Relaxed crystal structures

CuHfTaTe5 (R3m), relaxed in r2SCAN+rVV10:
{"group": "R3m", "cell": {"a": 3.82, "c": 52.218}, "sites": [["Cu", "3a", 0, 0, 0], ["Hf", "3a", 0, 0, 0.2489], ["Ta", "3a", 0, 0, 0.1187], ["Te", "3a", 0, 0, 0.356], ["Te", "3a", 0, 0, 0.548], ["Te", "3a", 0, 0, 0.7516], ["Te", "3a", 0, 0, 0.8193], ["Te", "3a", 0, 0, 0.9507]]}

CuHfTaTe5 (C2/m), relaxed in r2SCAN+rVV10:
{"group": "C2/m", "cell": {"a": 14.249, "b": 3.786, "c": 17.069, "beta": 91.14}, "sites": [["Ta", "4i", 0.2183, 0, 0.1099], ["Hf", "4i", 0.2204, 0, 0.3966], ["Cu", "4i", 0.6986, 0, 0.244], ["Te", "4i", 0.5787, 0, 0.1325], ["Te", "4i", 0.5804, 0, 0.3553], ["Te", "4i", 0.1524, 0, 0.9493], ["Te", "4i", 0.1398, 0, 0.5511], ["Te", "4i", 0.3219, 0, 0.247]]}

CuHfTaTe5 (Cmc21), relaxed in r2SCAN+rVV10:
{"group": "Cmc2_1", "cell": {"a": 3.785, "b": 14.23, "c": 17.061}, "sites": [["Ta", "4a", 0, 0.2223, 0.112], ["Hf", "4a", 0, 0.2205, 0.3986], ["Cu", "4a", 0, 0.7007, 0.2506], ["Te", "4a", 0, 0.583, 0.1405], ["Te", "4a", 0, 0.5793, 0.3621], ["Te", "4a", 0, 0.1438, 0.9561], ["Te", "4a", 0, 0.1453, 0.5569], ["Te", "4a", 0, 0.3236, 0.2509]]}

CuHfTaTe5 (P21/m), relaxed in r2SCAN+rVV10:
{"group": "P2_1/m", "cell": {"a": 6.5, "b": 3.856, "c": 16.763, "beta": 88.05}, "sites": [["Ta", "2e", 0.1795, 0.25, -0.0031], ["Te", "2e", 0.8831, 0.25, 0.1186], ["Te", "2e", 0.4126, 0.75, 0.0851], ["Cu", "2e", 0.2652, 0.25, 0.1788], ["Hf", "2e", 0.6809, 0.25, 0.598], ["Te", "2e", 0.2603, 0.25, 0.5302], ["Te", "2e", 0.0633, 0.25, 0.3182], ["Te", "2e", 0.5363, 0.25, 0.2961]]}

CuHfTaTe5 (C2/m), relaxed in r2SCAN+rVV10:
{"group": "C2/m", "cell": {"a": 14.247, "b": 3.802, "c": 16.993, "beta": 86.25}, "sites": [["Ta", "2a", 0, 0, 0], ["Ta", "2d", 0, 0.5, 0.5], ["Hf", "4i", 0.9663, 0, 0.2971], ["Cu", "4i", 0.4612, 0, 0.1535], ["Te", "4i", 0.0821, 0, 0.1507], ["Te", "4i", 0.36, 0, 0.038], ["Te", "4i", 0.3288, 0, 0.2621], ["Te", "4i", 0.6004, 0, 0.3531], ["Te", "4i", 0.8696, 0, 0.4548]]}

CuHfTaTe5 (P21/c), relaxed in r2SCAN+rVV10:
{"group": "P2_1/c", "cell": {"a": 7.354, "b": 17.016, "c": 7.621, "beta": 104.93}, "sites": [["Cu", "4e", 0.1, 0.249, 0.1539], ["Hf", "4e", 0.0566, 0.1014, 0.8946], ["Ta", "4e", 0.0659, 0.1131, 0.3979], ["Te", "4e", 0.1462, 0.7481, 0.1574], ["Te", "4e", 0.2011, 0.5487, 0.9361], ["Te", "4e", 0.2147, 0.5541, 0.4244], ["Te", "4e", 0.3403, 0.1376, 0.2134], ["Te", "4e", 0.3405, 0.1396, 0.705]]}

CuHfTaTe5 (P21/m), relaxed in r2SCAN+rVV10:
{"group": "P2_1/m", "cell": {"a": 7.342, "b": 17.036, "c": 7.616, "beta": 104.84}, "sites": [["Cu", "2e", 0.0994, 0.25, 0.164], ["Cu", "2e", 0.0975, 0.25, 0.6451], ["Hf", "4f", 0.0545, 0.104, 0.8955], ["Ta", "4f", 0.0599, 0.1095, 0.3971], ["Te", "2e", 0.8557, 0.25, 0.8445], ["Te", "2e", 0.8504, 0.25, 0.3428], ["Te", "4f", 0.2067, 0.5483, 0.436], ["Te", "4f", 0.2148, 0.553, 0.9236], ["Te", "4f", 0.3375, 0.1384, 0.2133], ["Te", "4f", 0.338, 0.1396, 0.7019]]}

CuHfTaTe5 (P21/m), relaxed in r2SCAN+rVV10:
{"group": "P2_1/m", "cell": {"a": 6.768, "b": 3.844, "c": 17.212, "beta": 90.56}, "sites": [["Cu", "2e", 0.9897, 0.25, 0.0557], ["Ta", "2e", 0.9759, 0.75, 0.1905], ["Hf", "2e", 0.9882, 0.25, 0.3993], ["Te", "2e", 0.2396, 0.75, 0.0713], ["Te", "2e", 0.7003, 0.25, 0.146], ["Te", "2e", 0.2282, 0.25, 0.2631], ["Te", "2e", 0.7301, 0.75, 0.3318], ["Te", "2e", 0.2581, 0.75, 0.4645]]}

CuHfTaTe5 (P-1), relaxed in r2SCAN+rVV10:
{"group": "P-1", "cell": {"a": 7.26, "b": 7.758, "c": 35.43, "alpha": 93.18, "beta": 90.16, "gamma": 74.53}, "sites": [["Hf", "1a", 0, 0, 0], ["Hf", "1c", 0, 0.5, 0], ["Te", "2i", 0.7287, 0.324, 0.0249], ["Te", "2i", 0.7224, 0.8253, 0.024], ["Te", "2i", 0.1688, 0.9741, 0.0735], ["Te", "2i", 0.1682, 0.479, 0.0735], ["Ta", "2i", 0.9036, 0.2995, 0.1016], ["Ta", "2i", 0.8915, 0.8019, 0.0969], ["Te", "2i", 0.6195, 0.1249, 0.1137], ["Te", "2i", 0.6204, 0.6225, 0.1138], ["Te", "2i", 0.1053, 0.2652, 0.1653], ["Te", "2i", 0.1036, 0.7666, 0.1661], ["Cu", "2i", 0.8621, 0.0808, 0.1655], ["Cu", "2i", 0.8632, 0.5716, 0.1654], ["Ta", "2i", 0.8569, 0.8429, 0.225], ["Te", "2i", 0.6344, 0.164, 0.2246], ["Te", "2i", 0.6349, 0.6318, 0.2245], ["Cu", "2i", 0.8546, 0.1183, 0.2835], ["Cu", "2i", 0.8555, 0.597, 0.2835], ["Te", "2i", 0.103, 0.296, 0.2854], ["Te", "2i", 0.0951, 0.798, 0.2828], ["Te", "2i", 0.6023, 0.1903, 0.3356], ["Te", "2i", 0.6025, 0.677, 0.3353], ["Hf", "2i", 0.8751, 0.8715, 0.3552], ["Ta", "2i", 0.8822, 0.3672, 0.3478], ["Te", "2i", 0.1468, 0.0623, 0.3789], ["Te", "2i", 0.1486, 0.5544, 0.3788], ["Te", "2i", 0.6957, 0.4323, 0.4256], ["Te", "2i", 0.6867, 0.9351, 0.4279], ["Hf", "2i", 0.9606, 0.1251, 0.4522], ["Hf", "2i", 0.9599, 0.62, 0.4512], ["Te", "2i", 0.2366, 0.3101, 0.4759], ["Te", "2i", 0.236, 0.8101, 0.4758]]}

CuHfTaTe5 (P21/m), relaxed in r2SCAN+rVV10:
{"group": "P2_1/m", "cell": {"a": 6.737, "b": 3.849, "c": 34.569, "beta": 89.85}, "sites": [["Te", "2e", 0.7888, 0.75, 0.0183], ["Ta", "2e", 0.0274, 0.25, 0.0579], ["Te", "2e", 0.3088, 0.75, 0.0754], ["Te", "2e", 0.7586, 0.25, 0.1161], ["Cu", "2e", 1.0152, 0.75, 0.1222], ["Cu", "2e", 0.9953, 0.25, 0.1779], ["Te", "2e", 0.2455, 0.75, 0.1854], ["Te", "2e", 0.7036, 0.25, 0.2235], ["Ta", "2e", 0.9796, 0.75, 0.245], ["Te", "2e", 0.2301, 0.25, 0.2814], ["Te", "2e", 0.7275, 0.75, 0.3158], ["Hf", "2e", 0.9846, 0.25, 0.3489], ["Te", "2e", 0.2513, 0.75, 0.3825], ["Te", "2e", 0.731, 0.25, 0.417], ["Hf", "2e", 0.9965, 0.75, 0.4495], ["Te", "2e", 0.2595, 0.25, 0.4831]]}

CuHfTaTe5 (C2/m), no spin, relaxed in r2SCAN+rVV10:
{"group": "C2/m", "cell": {"a": 15.418, "b": 3.831, "c": 17.215, "beta": 63.54}, "sites": [["Cu", "4i", 0.7443, 0, 0.0574], ["Ta", "4i", 0.2362, 0, 0.1956], ["Hf", "4i", 0.7469, 0, 0.3989], ["Te", "4i", 0.3669, 0, 0.0241], ["Te", "4i", 0.601, 0, 0.2043], ["Te", "4i", 0.8631, 0, 0.2148], ["Te", "4i", 0.1191, 0, 0.3848], ["Te", "4i", 0.3765, 0, 0.4149]]}

CuHfTaTe5 (P21/m), relaxed in r2SCAN+rVV10:
{"group": "P2_1/m", "cell": {"a": 6.722, "b": 3.849, "c": 86.668, "beta": 89.35}, "sites": [["Cu", "2e", 0.9914, 0.25, 0.0111], ["Te", "2e", 0.248, 0.75, 0.0134], ["Te", "2e", 0.6979, 0.25, 0.0301], ["Ta", "2e", 0.9802, 0.75, 0.0369], ["Te", "2e", 0.217, 0.25, 0.0526], ["Te", "2e", 0.7953, 0.75, 0.0674], ["Ta", "2e", 0.0321, 0.25, 0.0832], ["Te", "2e", 0.3143, 0.75, 0.0899], ["Te", "2e", 0.7642, 0.25, 0.1067], ["Cu", "2e", 0.0208, 0.75, 0.1089], ["Cu", "2e", 1.0034, 0.25, 0.1312], ["Te", "2e", 0.2599, 0.75, 0.1335], ["Te", "2e", 0.7096, 0.25, 0.1501], ["Ta", "2e", 0.9916, 0.75, 0.1569], ["Te", "2e", 0.2284, 0.25, 0.1727], ["Te", "2e", 0.8056, 0.75, 0.1874], ["Ta", "2e", 0.0427, 0.25, 0.2032], ["Te", "2e", 0.3239, 0.75, 0.2101], ["Te", "2e", 0.7714, 0.25, 0.2264], ["Cu", "2e", 0.0283, 0.75, 0.2289], ["Cu", "2e", 1.0064, 0.25, 0.2511], ["Te", "2e", 0.2567, 0.75, 0.254], ["Te", "2e", 0.7122, 0.25, 0.2693], ["Ta", "2e", 0.9878, 0.75, 0.2778], ["Te", "2e", 0.2365, 0.25, 0.2924], ["Te", "2e", 0.733, 0.75, 0.3062], ["Hf", "2e", 0.9884, 0.25, 0.3195], ["Te", "2e", 0.2541, 0.75, 0.3329], ["Te", "2e", 0.7314, 0.25, 0.3466], ["Hf", "2e", 0.9956, 0.75, 0.3596], ["Te", "2e", 0.2577, 0.25, 0.3731], ["Te", "2e", 0.7353, 0.75, 0.3865], ["Hf", "2e", 0.9974, 0.25, 0.3998], ["Te", "2e", 0.2598, 0.75, 0.4132], ["Te", "2e", 0.7365, 0.25, 0.4266], ["Hf", "2e", 0.9987, 0.75, 0.4399], ["Te", "2e", 0.2609, 0.25, 0.4533], ["Te", "2e", 0.7374, 0.75, 0.4666], ["Hf", "2e", 0.9996, 0.25, 0.48], ["Te", "2e", 0.2617, 0.75, 0.4934]]}

CuHfTaTe5 (P21/m), no spin, relaxed in r2SCAN+rVV10:
{"group": "P2_1/m", "cell": {"a": 6.849, "b": 3.816, "c": 17.036, "beta": 90.52}, "sites": [["Cu", "2e", 0.9879, 0.25, 0.0546], ["Hf", "2e", 0.9775, 0.75, 0.1992], ["Ta", "2e", 0.9958, 0.25, 0.402], ["Te", "2e", 0.2395, 0.75, 0.0712], ["Te", "2e", 0.7005, 0.25, 0.1496], ["Te", "2e", 0.2412, 0.25, 0.274], ["Te", "2e", 0.736, 0.75, 0.3428], ["Te", "2e", 0.2515, 0.75, 0.4668]]}

CuHfTaTe5 (C2/m), relaxed in r2SCAN+rVV10:
{"group": "C2/m", "cell": {"a": 32.778, "b": 3.872, "c": 7.334, "beta": 101.1}, "sites": [["Cu", "4i", 0.0282, 0, 0.1552], ["Ta", "4i", 0.5932, 0, 0.1006], ["Hf", "4i", 0.1986, 0, 0.0275], ["Te", "4i", 0.0521, 0, 0.8489], ["Te", "4i", 0.5513, 0, 0.377], ["Te", "4i", 0.1476, 0, 0.3033], ["Te", "4i", 0.6469, 0, 0.8133], ["Te", "4i", 0.7503, 0, 0.2535]]}

CuHfTaTe5 (C2/m), no spin, relaxed in r2SCAN+rVV10:
{"group": "C2/m", "cell": {"a": 15.265, "b": 3.883, "c": 15.486, "beta": 83.07}, "sites": [["Cu", "4i", 0.0425, 0, 0.069], ["Ta", "4i", 0.4523, 0, 0.193], ["Hf", "4i", 0.8143, 0, 0.3996], ["Te", "4i", 0.8766, 0, 0.0913], ["Te", "4i", 0.6224, 0, 0.1313], ["Te", "4i", 0.9925, 0, 0.3172], ["Te", "4i", 0.2657, 0, 0.28], ["Te", "4i", 0.3673, 0, 0.5199]]}

CuHfTaTe5 (C2/m), relaxed in r2SCAN+rVV10:
{"group": "C2/m", "cell": {"a": 15.194, "b": 3.894, "c": 77.089, "beta": 85.27}, "sites": [["Cu", "4i", 0.0382, 0, 0.0149], ["Te", "4i", 0.8698, 0, 0.0158], ["Te", "4i", 0.6146, 0, 0.0293], ["Ta", "4i", 0.442, 0, 0.037], ["Te", "4i", 0.9614, 0, 0.0633], ["Te", "4i", 0.2676, 0, 0.0561], ["Ta", "4i", 0.7871, 0, 0.0824], ["Te", "4i", 0.6145, 0, 0.0901], ["Te", "4i", 0.3595, 0, 0.1035], ["Cu", "4i", 0.191, 0, 0.1045], ["Cu", "4i", 0.268, 0, 0.1343], ["Te", "4i", 0.0996, 0, 0.1353], ["Te", "4i", 0.8447, 0, 0.1486], ["Ta", "4i", 0.6722, 0, 0.1565], ["Te", "4i", 0.1928, 0, 0.1827], ["Te", "4i", 0.4971, 0, 0.1756], ["Ta", "4i", 0.0181, 0, 0.2018], ["Te", "4i", 0.8464, 0, 0.2107], ["Te", "4i", 0.5937, 0, 0.2224], ["Cu", "4i", 0.4251, 0, 0.2247], ["Cu", "4i", 0.5088, 0, 0.2535], ["Te", "4i", 0.3429, 0, 0.2565], ["Te", "4i", 0.0892, 0, 0.2664], ["Ta", "4i", 0.9194, 0, 0.2775], ["Te", "4i", 0.463, 0, 0.3026], ["Te", "4i", 0.7353, 0, 0.2948], ["Hf", "4i", 0.2877, 0, 0.3187], ["Te", "4i", 0.8449, 0, 0.343], ["Te", "4i", 0.1082, 0, 0.3352], ["Hf", "4i", 0.6671, 0, 0.3589], ["Hf", "4i", 0.0478, 0, 0.3993], ["Hf", "4i", 0.4285, 0, 0.4396], ["Hf", "4i", 0.8095, 0, 0.4799], ["Te", "4i", 0.2251, 0, 0.383], ["Te", "4i", 0.6062, 0, 0.4233], ["Te", "4i", 0.9873, 0, 0.4635], ["Te", "4i", 0.3684, 0, 0.5037], ["Te", "4i", 0.4888, 0, 0.3756], ["Te", "4i", 0.8696, 0, 0.4158], ["Te", "4i", 0.2506, 0, 0.456]]}
